Relaxed structures: Fdd2 Au2O3(010) on Pnnm OsP2(001)

3 cells of Au2O3(010) on 2 of OsP2(001), with [10-3] along [110]; the film is strained by +2.2% and −3.5% in the plane and +0.7% along its normal. The learned potential PET-MAD placed the film on the substrate, for up to three pairs of terminations. DFT then relaxed up to 6 Å on each side of the interface, with the rest of the substrate held and the rest of the film rigid, and the same atoms of each slab alone.

The interface (42 Au, 63 O, 32 Os and 64 P atoms), relaxed in r2SCAN+rVV10:
201
Lattice="5.088 5.8946 0 -5.088 5.8946 0 0 0 60.48" pbc="T T F"
Os -2.544 2.951 7.823
Os 2.544 2.951 7.823
P -3.324 5.108 7.802
P 1.764 5.108 7.802
P -1.767 6.685 7.806
P 3.321 6.685 7.806
P 0.844 2.211 9.12
P -0.841 3.684 9.118
P 0.844 8.106 9.12
P -0.841 9.579 9.118
Os -5.082 5.894 9.185
Os 0.006 5.894 9.185
P -3.363 5.144 10.635
P 1.725 5.144 10.635
P -1.722 6.648 10.635
P 3.366 6.648 10.635
Os -2.544 2.948 10.652
Os 2.544 2.948 10.652
P 0.832 2.211 12.085
P -0.831 3.682 12.084
Os -5.087 5.894 12.068
Os 0.001 5.894 12.068
P 0.832 8.105 12.085
P -0.831 9.576 12.084
Os -2.544 2.947 13.535
Os 2.544 2.947 13.535
P -3.372 5.146 13.535
P 1.716 5.146 13.535
P -1.716 6.643 13.535
P 3.372 6.643 13.535
Os 0 0 15
P 0.828 2.199 15
P -0.828 3.696 15
Os 0 5.895 15
P 0.828 8.094 15
P -0.828 9.59 15
Os -2.544 2.947 16.466
Os 2.544 2.947 16.466
P -3.372 5.146 16.466
P 1.716 5.146 16.466
P -1.716 6.643 16.466
P 3.372 6.643 16.466
Os 0 0 17.931
P 0.828 2.199 17.931
P -0.828 3.696 17.931
Os 0 5.895 17.931
P 0.828 8.094 17.931
P -0.828 9.59 17.931
Os -2.544 2.947 19.397
Os 2.544 2.947 19.397
P -3.372 5.146 19.397
P 1.716 5.146 19.397
P -1.716 6.643 19.397
P 3.372 6.643 19.397
Os 0 0 20.863
P 0.828 2.199 20.863
P -0.828 3.696 20.863
Os 0 5.895 20.863
P 0.828 8.094 20.863
P -0.828 9.59 20.863
Os -2.544 2.947 22.328
Os 2.544 2.947 22.328
P -3.372 5.146 22.328
P 1.716 5.146 22.328
P -1.716 6.643 22.328
P 3.372 6.643 22.328
Os 0 0 23.794
P 0.828 2.199 23.794
P -0.828 3.696 23.794
Os 0 5.895 23.794
P 0.828 8.094 23.794
P -0.828 9.59 23.794
Os -2.542 2.945 25.26
P -3.373 5.145 25.274
P 1.713 5.145 25.272
P -1.718 6.64 25.278
P 3.376 6.639 25.262
Os -2.542 8.839 25.267
P 0.847 2.187 26.745
P -0.801 3.701 26.683
Os -0.003 5.892 26.725
P 0.796 8.084 26.699
P -0.831 9.596 26.743
Os 0.004 11.782 26.718
Os 2.534 8.845 28.111
P 3.368 6.653 28.168
Os -2.531 8.834 28.186
P 1.686 5.142 28.251
P -3.427 5.164 28.301
P -1.677 6.637 28.308
P -0.871 3.629 29.481
Os 4.976 5.934 29.607
P 0.976 8.023 29.641
P 0.888 2.181 29.748
Os 0.018 5.857 29.752
P -0.803 9.54 29.78
O -1.367 4.456 30.807
O 3.724 6.694 31.139
O -1.507 9.146 31.206
O 1.186 2.243 31.292
Au 1.98 4.644 31.423
Au 2.27 8.168 31.602
Au -3.265 5.95 31.664
O 0.419 5.941 31.71
O 1.044 9.631 32.155
Au -0.581 4.416 32.775
Au 4.644 6.318 32.86
Au -0.51 8.522 32.859
O 3.055 5.083 33.328
O -1.953 7.123 33.265
O -1.758 2.901 33.409
O 0.632 4.111 34.401
O 0.665 7.95 34.402
O -4.368 5.997 34.461
Au 2.013 5.527 34.906
Au -3.046 7.506 34.879
Au 2.051 9.387 34.898
O -1.715 4.809 35.471
O 3.388 6.778 35.493
O -1.691 8.779 35.475
Au -0.347 3.554 36.079
Au 4.748 5.504 36.092
Au -0.356 7.471 36.074
O 1.003 2.086 36.549
O 1.003 6.015 36.549
O 1.003 9.945 36.549
O -1.542 3.071 37.652
O 3.546 5.036 37.652
O -1.542 7.001 37.652
Au 2.183 2.561 38.129
Au -2.905 4.526 38.129
Au 2.183 6.491 38.129
O 0.831 3.85 38.72
O -4.257 5.815 38.72
O 0.831 7.78 38.72
Au -0.525 2.564 39.312
Au -0.525 6.494 39.312
Au -0.525 10.424 39.312
O -1.881 5.019 39.788
O 3.207 6.984 39.788
O -1.881 8.949 39.788
O 0.663 2.069 40.886
O 0.663 5.999 40.886
O 0.663 9.929 40.886
Au 2.018 3.543 41.365
Au -3.07 5.508 41.365
Au 2.018 7.472 41.365
O -1.713 2.862 41.953
O 3.374 4.827 41.953
O -1.713 6.792 41.953
Au -0.363 1.572 42.546
Au -0.363 5.502 42.546
Au -0.363 9.432 42.546
O 1.003 4.05 43.025
O -4.085 6.015 43.025
O 1.003 7.98 43.025
O -1.542 5.036 44.129
O 3.546 7.001 44.129
O -1.542 8.966 44.129
Au 2.183 4.526 44.606
Au -2.905 6.491 44.606
Au 2.183 8.456 44.606
O 0.831 1.885 45.197
O 0.831 5.815 45.197
O 0.831 9.745 45.197
Au -0.525 4.529 45.789
Au 4.563 6.494 45.789
Au -0.525 8.459 45.789
O -1.881 3.054 46.265
O 3.207 5.019 46.265
O -1.881 6.984 46.265
O 0.663 4.034 47.363
O -4.425 5.999 47.363
O 0.663 7.964 47.363
Au 2.015 5.493 47.847
Au -3.073 7.458 47.847
Au 2.015 9.423 47.847
O -1.712 4.809 48.423
O 3.376 6.774 48.423
O -1.712 8.739 48.423
Au -0.363 3.515 49.015
Au 4.725 5.48 49.015
Au -0.363 7.444 49.015
O 0.977 2.044 49.498
O 0.977 5.974 49.498
O 0.977 9.904 49.498
O -1.565 2.95 50.516
O 3.523 4.915 50.516
O -1.565 6.88 50.516
Au -2.9 4.344 51.143
Au 2.188 6.309 51.143
Au -2.9 8.274 51.143
O 0.813 3.584 51.86
O -4.275 5.548 51.86
O 0.813 7.513 51.86
Au -0.544 2.203 52.179
Au -0.544 6.133 52.179
Au -0.544 10.063 52.179
O -1.745 4.679 52.686
O 3.343 6.644 52.686
O -1.745 8.608 52.686

The strained slab of Fdd2 Au2O3(010) alone (42 Au and 63 O atoms), relaxed in r2SCAN+rVV10:
105
Lattice="5.088 5.8946 0 -5.088 5.8946 0 0 0 34.56" pbc="T T F"
O -1.672 4.674 6.577
O 3.416 6.64 6.577
O -1.672 8.604 6.577
Au 2.18 4.159 7.065
Au -2.908 6.124 7.065
Au 2.18 8.089 7.064
O 0.846 1.619 7.48
O 0.846 5.549 7.48
O 0.846 9.479 7.48
Au -0.545 4.32 8.114
Au 4.543 6.285 8.113
Au -0.545 8.25 8.113
O -1.841 2.916 8.725
O 3.247 4.881 8.725
O -1.841 6.846 8.725
O 0.679 3.974 9.742
O -4.409 5.939 9.742
O 0.679 7.904 9.742
Au 2.028 5.425 10.229
Au -3.06 7.39 10.229
Au 2.029 9.355 10.229
O -1.712 4.751 10.82
O 3.376 6.716 10.82
O -1.712 8.681 10.82
Au -0.344 3.48 11.395
Au -0.344 7.41 11.395
Au -0.344 11.339 11.395
O 1.008 2.028 11.869
O 1.009 5.957 11.869
O 1.008 9.887 11.869
O -1.537 3.013 12.972
O 3.551 4.978 12.972
O -1.537 6.943 12.972
Au -2.9 4.468 13.449
Au 2.188 6.433 13.449
Au -2.9 8.398 13.449
O 0.836 3.792 14.04
O -4.252 5.757 14.04
O 0.836 7.722 14.04
Au -0.52 2.507 14.633
Au -0.52 6.436 14.633
Au -0.52 10.366 14.633
O -1.876 4.961 15.108
O 3.212 6.926 15.108
O -1.876 8.891 15.108
O 0.668 2.011 16.206
O 0.668 5.941 16.206
O 0.668 9.871 16.206
Au 2.023 3.485 16.685
Au -3.065 5.45 16.685
Au 2.023 7.415 16.685
O -1.708 2.804 17.273
O 3.38 4.769 17.273
O -1.708 6.734 17.273
Au -0.357 1.514 17.866
Au -0.358 5.444 17.866
Au -0.358 9.374 17.866
O 1.008 3.993 18.346
O -4.08 5.957 18.346
O 1.008 7.922 18.346
O -1.537 4.978 19.449
O 3.551 6.943 19.449
O -1.537 8.908 19.449
Au 2.188 4.468 19.926
Au -2.9 6.433 19.926
Au 2.188 8.398 19.926
O 0.836 1.827 20.517
O 0.836 5.757 20.517
O 0.836 9.687 20.517
Au -0.52 4.472 21.109
Au 4.568 6.436 21.109
Au -0.52 8.401 21.109
O -1.876 2.997 21.585
O 3.212 4.961 21.585
O -1.876 6.926 21.585
O 0.668 3.976 22.683
O -4.42 5.941 22.683
O 0.668 7.906 22.683
Au 2.021 5.435 23.167
Au -3.067 7.4 23.167
Au 2.021 9.365 23.167
O -1.707 4.751 23.743
O 3.381 6.716 23.743
O -1.707 8.681 23.743
Au -0.358 3.457 24.335
Au -0.358 7.387 24.335
Au -0.358 11.316 24.335
O 0.983 1.986 24.818
O 0.983 5.916 24.818
O 0.983 9.846 24.818
O -1.56 2.893 25.837
O 3.528 4.857 25.837
O -1.56 6.822 25.837
Au -2.895 4.286 26.463
Au 2.193 6.251 26.463
Au -2.895 8.216 26.463
O 0.818 3.526 27.18
O -4.27 5.491 27.18
O 0.818 7.456 27.18
Au -0.539 2.146 27.499
Au -0.539 6.075 27.499
Au -0.539 10.005 27.499
O -1.739 4.621 28.006
O 3.349 6.586 28.006
O -1.739 8.551 28.006
